Relaxed structures from a DFT study of the reaction SiCl2(g) → SiCl2* (addition to dangling bonds; the Si atom bridges the two sites) at two neighbouring atoms of a step's edge (bare Si and bare Si) on otherwise H-covered Si(001)-2×1 with unrebonded SB steps

They can include metastable forms and reference structures, such as a clean host or a free molecule. Learned potentials proposed many of the starting structures, and made any amorphous part.

A slab (Cl2H98Si205), relaxed in r2SCAN+rVV10 with the first 128 atoms held:
305
Lattice="15.3748 0 0 0 30.7495 0 0 0 25" pbc="T T F"
H 1.922 0.789 6
H 5.766 0.789 6
H 9.609 0.789 6
H 13.453 0.789 6
H 1.922 3.055 6
H 5.766 3.055 6
H 9.609 3.055 6
H 13.453 3.055 6
H 1.922 4.633 6
H 5.766 4.633 6
H 9.609 4.633 6
H 13.453 4.633 6
H 1.922 6.899 6
H 5.766 6.899 6
H 9.609 6.899 6
H 13.453 6.899 6
H 1.922 8.476 6
H 5.766 8.476 6
H 9.609 8.476 6
H 13.453 8.476 6
H 1.922 10.742 6
H 5.766 10.742 6
H 9.609 10.742 6
H 13.453 10.742 6
H 1.922 12.32 6
H 5.766 12.32 6
H 9.609 12.32 6
H 13.453 12.32 6
H 1.922 14.586 6
H 5.766 14.586 6
H 9.609 14.586 6
H 13.453 14.586 6
H 1.922 16.164 6
H 5.766 16.164 6
H 9.609 16.164 6
H 13.453 16.164 6
H 1.922 18.43 6
H 5.766 18.43 6
H 9.609 18.43 6
H 13.453 18.43 6
H 1.922 20.007 6
H 5.766 20.007 6
H 9.609 20.007 6
H 13.453 20.007 6
H 1.922 22.273 6
H 5.766 22.273 6
H 9.609 22.273 6
H 13.453 22.273 6
H 1.922 23.851 6
H 5.766 23.851 6
H 9.609 23.851 6
H 13.453 23.851 6
H 1.922 26.117 6
H 5.766 26.117 6
H 9.609 26.117 6
H 13.453 26.117 6
H 1.922 27.695 6
H 5.766 27.695 6
H 9.609 27.695 6
H 13.453 27.695 6
H 1.922 29.961 6
H 5.766 29.961 6
H 9.609 29.961 6
H 13.453 29.961 6
Si 1.922 1.922 6.968
Si 5.766 1.922 6.968
Si 9.609 1.922 6.968
Si 13.453 1.922 6.968
Si 1.922 5.766 6.968
Si 5.766 5.766 6.968
Si 9.609 5.766 6.968
Si 13.453 5.766 6.968
Si 1.922 9.609 6.968
Si 5.766 9.609 6.968
Si 9.609 9.609 6.968
Si 13.453 9.609 6.968
Si 1.922 13.453 6.968
Si 5.766 13.453 6.968
Si 9.609 13.453 6.968
Si 13.453 13.453 6.968
Si 1.922 17.297 6.968
Si 5.766 17.297 6.968
Si 9.609 17.297 6.968
Si 13.453 17.297 6.968
Si 1.922 21.14 6.968
Si 5.766 21.14 6.968
Si 9.609 21.14 6.968
Si 13.453 21.14 6.968
Si 1.922 24.984 6.968
Si 5.766 24.984 6.968
Si 9.609 24.984 6.968
Si 13.453 24.984 6.968
Si 1.922 28.828 6.968
Si 5.766 28.828 6.968
Si 9.609 28.828 6.968
Si 13.453 28.828 6.968
Si 0 1.922 8.327
Si 3.844 1.922 8.327
Si 7.687 1.922 8.327
Si 11.531 1.922 8.327
Si 0 5.766 8.327
Si 3.844 5.766 8.327
Si 7.687 5.766 8.327
Si 11.531 5.766 8.327
Si 0 9.609 8.327
Si 3.844 9.609 8.327
Si 7.687 9.609 8.327
Si 11.531 9.609 8.327
Si 0 13.453 8.327
Si 3.844 13.453 8.327
Si 7.687 13.453 8.327
Si 11.531 13.453 8.327
Si 0 17.297 8.327
Si 3.844 17.297 8.327
Si 7.687 17.297 8.327
Si 11.531 17.297 8.327
Si 0 21.14 8.327
Si 3.844 21.14 8.327
Si 7.687 21.14 8.327
Si 11.531 21.14 8.327
Si 0 24.984 8.327
Si 3.844 24.984 8.327
Si 7.687 24.984 8.327
Si 11.531 24.984 8.327
Si 0 28.828 8.327
Si 3.844 28.828 8.327
Si 7.687 28.828 8.327
Si 11.531 28.828 8.327
Si 0 0.001 9.624
Si 3.844 0.001 9.624
Si 7.687 0.002 9.624
Si 11.531 0.002 9.624
Si 0.01 7.681 9.614
Si 3.834 7.681 9.614
Si 7.693 7.686 9.624
Si 11.526 7.686 9.624
Si 0.004 3.841 9.741
Si 3.84 3.841 9.741
Si 7.686 3.841 9.741
Si 11.532 3.841 9.741
Si 3.865 11.519 9.724
Si 7.681 11.514 9.727
Si 11.537 11.514 9.727
Si 15.354 11.519 9.724
Si 3.881 15.357 9.712
Si 7.649 15.374 9.681
Si 11.569 15.374 9.681
Si 15.338 15.357 9.712
Si 3.872 19.222 9.676
Si 7.648 19.224 9.674
Si 11.571 19.224 9.674
Si 15.346 19.222 9.676
Si 3.862 23.066 9.685
Si 7.666 23.067 9.685
Si 11.552 23.067 9.685
Si 15.356 23.066 9.685
Si 3.86 26.924 9.713
Si 7.669 26.924 9.713
Si 11.549 26.924 9.713
Si 15.358 26.924 9.713
Si 1.922 0.018 10.932
Si 5.765 0.002 10.932
Si 9.609 0.024 10.931
Si 13.453 0.002 10.932
Si 1.922 7.662 10.932
Si 5.756 7.653 10.904
Si 9.609 7.689 10.946
Si 13.463 7.653 10.904
Si 9.609 15.396 10.936
Si 9.609 19.264 10.927
Si 1.922 15.319 11.002
Si 1.922 19.216 10.955
Si 1.922 23.109 10.994
Si 9.609 23.13 10.988
Si 9.609 27.004 11.047
Si 5.761 3.829 11.141
Si 9.609 3.84 11.142
Si 13.458 3.829 11.141
Si 1.922 11.442 11.061
Si 9.609 11.469 11.095
Si 5.757 19.223 11.112
Si 13.462 19.223 11.112
Si 5.763 23.054 11.097
Si 13.455 23.054 11.097
Si 5.764 26.92 11.138
Si 13.454 26.92 11.138
Si 1.922 26.993 11.052
Si 1.922 3.838 11.15
Si 5.777 11.508 11.156
Si 13.441 11.508 11.156
Si 5.793 15.337 11.164
Si 13.425 15.337 11.164
Si 9.609 17.343 12.224
Si 1.922 13.379 12.349
Si 9.609 13.494 12.275
Si 1.922 17.283 12.27
Si 1.922 21.149 12.267
Si 9.609 21.18 12.262
Si 1.922 25.054 12.334
Si 9.609 25.072 12.33
Si 1.922 1.828 12.416
Si 5.764 1.82 12.41
Si 9.609 1.834 12.415
Si 13.454 1.82 12.41
Si 1.922 5.849 12.413
Si 5.756 5.842 12.392
Si 9.609 5.849 12.398
Si 13.463 5.842 12.392
Si 1.922 9.481 12.403
Si 5.75 9.468 12.363
Si 13.469 9.468 12.363
Si 1.922 28.947 12.399
Si 5.766 28.933 12.409
Si 13.453 28.933 12.409
Si 9.609 28.954 12.398
Si 9.609 9.495 12.456
Si 5.753 17.304 12.507
Si 13.466 17.304 12.507
Si 5.763 21.147 12.517
Si 13.456 21.147 12.517
Si 5.764 24.959 12.493
Si 13.455 24.959 12.493
Si 5.823 13.406 12.618
Si 13.395 13.406 12.618
Si 0 1.208 13.629
Si 3.844 1.208 13.629
Si 7.687 1.212 13.627
Si 11.532 1.212 13.627
Si 7.678 6.442 13.603
Si 11.54 6.442 13.603
Si 3.846 6.466 13.622
Si 15.373 6.466 13.622
Si 7.64 8.842 13.598
Si 11.579 8.842 13.598
Si 3.848 8.876 13.614
Si 15.371 8.876 13.613
Si 0.001 29.546 13.624
Si 3.843 29.546 13.624
Si 7.688 29.55 13.624
Si 11.53 29.55 13.624
Si 7.791 17.386 13.7
Si 11.428 17.387 13.7
Si 0.075 13.46 13.809
Si 3.769 13.46 13.81
Si 0.112 17.297 13.764
Si 3.732 17.297 13.764
Si 0.111 21.14 13.76
Si 3.733 21.14 13.76
Si 7.797 21.181 13.753
Si 11.422 21.182 13.753
Si 0.071 24.958 13.768
Si 3.773 24.958 13.768
Si 7.757 24.985 13.763
Si 11.462 24.985 13.763
Si 7.916 13.505 13.876
Si 11.302 13.506 13.876
H 0.089 26.175 14.639
H 3.755 26.175 14.639
H 7.768 26.213 14.619
H 11.451 26.213 14.619
H 0.147 12.256 14.695
H 3.696 12.256 14.695
H 3.848 1.737 15.025
H 7.683 1.741 15.023
H 11.536 1.741 15.023
H 15.371 1.737 15.025
H 3.853 5.935 15.017
H 7.673 5.92 15.002
H 11.546 5.92 15.002
H 15.365 5.935 15.017
H 7.473 9.313 14.995
H 11.746 9.312 14.995
H 3.865 9.412 15.006
H 15.353 9.412 15.006
Si 0.715 15.389 15.008
Si 3.129 15.389 15.008
Si 8.403 15.539 14.963
Si 10.816 15.539 14.963
Si 0.718 19.22 14.979
Si 3.126 19.22 14.979
Si 8.406 19.267 14.961
Si 10.812 19.267 14.961
Si 0.716 23.05 14.995
Si 3.128 23.05 14.995
Si 8.403 23.086 14.994
Si 10.815 23.086 14.994
H 0.009 29.016 15.019
H 3.835 29.016 15.019
H 7.697 29.021 15.019
H 11.521 29.021 15.019
Si 9.61 12.481 15.337
Cl 9.607 10.523 15.962
H 7.826 15.589 16.334
H 11.393 15.59 16.334
H 0.185 15.423 16.402
H 3.659 15.423 16.402
H 0.181 19.22 16.372
H 3.663 19.22 16.372
H 7.862 19.234 16.351
H 11.357 19.235 16.351
H 0.18 23.03 16.388
H 3.664 23.03 16.388
H 7.866 23.056 16.386
H 11.352 23.056 16.386
Cl 9.608 13.371 17.224
